Relaxed structures: ScAgSe2

In ScAgSe2, every Ag atom was replaced by Li, Na, K or Au. Each began in the structure of ScAgSe2, and the atoms and the lattice relaxed within its symmetry.

ScAgSe2 (R3m), relaxed in optB88-vdW (CP2K):
{"group": "R3m", "cell": {"a": 3.934, "c": 21.692}, "sites": [["Ag", "3a", 0, 0, 0.0016], ["Sc", "3a", 0, 0, 0.8532], ["Se", "3a", 0, 0, 0.1205], ["Se", "3a", 0, 0, 0.5932]]}

ScLiSe2 (R3m), relaxed in PBEsol (our DFT code):
{"group": "R3m", "cell": {"a": 3.824, "c": 20.935}, "sites": [["Li", "3a", 0, 0, 0.9991], ["Sc", "3a", 0, 0, 0.8531], ["Se", "3a", 0, 0, 0.1178], ["Se", "3a", 0, 0, 0.5985]]}

ScLiSe2 (R3m), relaxed in optB88-vdW (CP2K):
{"group": "R3m", "cell": {"a": 3.878, "c": 21.046}, "sites": [["Li", "3a", 0, 0, 0.0007], ["Sc", "3a", 0, 0, 0.1473], ["Se", "3a", 0, 0, 0.4011], ["Se", "3a", 0, 0, 0.8824]]}

ScNaSe2 (R3m), unstable to distortion according to a learned potential, relaxed in r2SCAN (our DFT code):
{"group": "R3m", "cell": {"a": 3.94, "c": 22.817}, "sites": [["Na", "3a", 0, 0, 0.9978], ["Sc", "3a", 0, 0, 0.1472], ["Se", "3a", 0, 0, 0.4105], ["Se", "3a", 0, 0, 0.876]]}

ScNaSe2 (R3m), unstable to distortion according to a learned potential, relaxed in optB88-vdW (CP2K):
{"group": "R3m", "cell": {"a": 3.948, "c": 22.948}, "sites": [["Na", "3a", 0, 0, 0.0023], ["Sc", "3a", 0, 0, 0.8528], ["Se", "3a", 0, 0, 0.1239], ["Se", "3a", 0, 0, 0.5895]]}

ScKSe2 (R3m), unstable to distortion according to a learned potential, relaxed in r2SCAN (our DFT code):
{"group": "R3m", "cell": {"a": 4.0, "c": 24.84}, "sites": [["K", "3a", 0, 0, 0.9957], ["Sc", "3a", 0, 0, 0.1475], ["Se", "3a", 0, 0, 0.4179], ["Se", "3a", 0, 0, 0.8705]]}

ScKSe2 (R3m), unstable to distortion according to a learned potential, relaxed in optB88-vdW (CP2K):
{"group": "R3m", "cell": {"a": 3.999, "c": 24.841}, "sites": [["K", "3a", 0, 0, 0.9956], ["Sc", "3a", 0, 0, 0.1475], ["Se", "3a", 0, 0, 0.4173], ["Se", "3a", 0, 0, 0.8711]]}

ScAuSe2 (R3m), unstable to distortion according to a learned potential, relaxed in PBEsol (our DFT code):
{"group": "R3m", "cell": {"a": 3.911, "c": 20.635}, "sites": [["Au", "3a", 0, 0, 0.9996], ["Sc", "3a", 0, 0, 0.8539], ["Se", "3a", 0, 0, 0.1187], ["Se", "3a", 0, 0, 0.5963]]}

ScAuSe2 (R3m), unstable to distortion according to a learned potential, relaxed in optB88-vdW (CP2K):
{"group": "R3m", "cell": {"a": 3.958, "c": 21.198}, "sites": [["Au", "3a", 0, 0, 0.9987], ["Sc", "3a", 0, 0, 0.1464], ["Se", "3a", 0, 0, 0.406], ["Se", "3a", 0, 0, 0.8803]]}

ScNaSe2 (R3m), held on the lattice of ScAgSe2, relaxed in r2SCAN (our DFT code):
{"group": "R3m", "cell": {"a": 3.925, "c": 21.399}, "sites": [["Na", "3a", 0, 0, 0.9987], ["Sc", "3a", 0, 0, 0.1476], ["Se", "3a", 0, 0, 0.4081], ["Se", "3a", 0, 0, 0.8771]]}

ScNaSe2 (R3m), held on the lattice of ScAgSe2, relaxed in optB88-vdW (CP2K):
{"group": "R3m", "cell": {"a": 3.934, "c": 21.692}, "sites": [["Na", "3a", 0, 0, 0.0014], ["Sc", "3a", 0, 0, 0.8525], ["Se", "3a", 0, 0, 0.1229], ["Se", "3a", 0, 0, 0.5917]]}
